RbAuH3 (I4/mmm)

This crystal was modelled from CsAuH3 (I4/mmm; itself a constructed crystal) by replacing Cs by Rb.

How was it computed?
Structure relaxed by r2SCAN in our DFT code. Also run on that structure: the hybrid HSE06 (our DFT code). Relaxed separately: PBEsol (our DFT code) and BLYP (VASP).

Computing times, on virtual CPUs of a shared AMD EPYC server
Method | k-points | One run
r2SCAN (our DFT code) | 6×6×6 | 36 s on 1 CPU
PBEsol (our DFT code) | 6×6×6 | 18 s on 1 CPU
BLYP (VASP) | 6×6×6 | not given
HSE06 (our DFT code) | 3×3×3 | 29 s on 1 CPU
HSE06+BSE (VASP) | 6×6×6 | not given
One run is the wall time to compute the 10-atom cell from scratch, at fixed geometry with those k-points, plus any analysis of its bands, orbitals and charges, which differs between methods. The time of a method with +BSE in its name includes its semilocal bands and screening, but not the run whose gap it borrows.

Where are the atoms?
The crystal is tetragonal (I4/mmm). Its primitive cell in extended XYZ format, in Å:
10
Lattice="-3.0521 3.0521 4.3632 3.0521 -3.0521 4.3632 3.0521 3.0521 -4.3632" pbc="T T T"
H 0 0 1.652
H 0 0 7.074
H 1.889 1.889 0
H 1.163 1.163 4.363
H 1.163 -1.163 4.363
H -1.163 1.163 4.363
Rb 0 3.052 2.182
Rb 3.052 0 2.182
Au 0 0 0
Au 0 0 4.363

What is known of its stability?
At 0 K, r2SCAN finds no imaginary vibration at the zone centre.

What does the calculation predict?
Property | r2SCAN | HSE06 | PBEsol | BLYP
Band gap (eV) | 2.67 | 3.17 | 1.90 | 2.87
Formation energy (eV/atom) | −0.246 | n/a | −0.220 | −0.233
Volume per atom (Å³) | 16.26 | n/a | 15.14 | 18.97
Mean static permittivity | 8.2 | n/a | 10.0 | n/a
Bulk modulus (GPa) | n/a | n/a | 18 | n/a
Harmonic-mean electron mass (m_e) | n/a | n/a | 0.291 | 0.486
Harmonic-mean hole mass (m_e) | 0.42 | n/a | 0.31 | 0.56
Mean electronic permittivity | 4.60 | n/a | 6.28 | n/a
Shear modulus (GPa) | n/a | n/a | 12 | n/a

In r2SCAN the gap is nearly direct; the valence edge is mainly H s, Au s and Au d; the conduction edge is mainly H s and Au p. Excitons were added by the Bethe-Salpeter equation (HSE06+BSE, in VASP), on r2SCAN bands moved rigidly to the gap of HSE06. In tests, such excitons' binding energies lay 10 to 90% above those of published calculations. The ions are held still. In a polar crystal their screening weakens the real binding, at times severalfold if it is well under 1 eV. The equation's k-mesh and limited bands can put its refractive index 5% off, or 10% near the absorption edge. HSE06's gap is often 1 to 3 eV too narrow in a wide-gap crystal, and about 1 eV in a thin film, which puts the excitons too low by as much, and an index up to 15% too high. In HSE06+BSE, the lowest direct exciton's binding energy is 0.42 eV, the lowest bright exciton's energy is 2.77 eV and the mean refractive index at 589 nm is 2.86. The binding energy counts from the smallest direct gap, and that exciton is bright.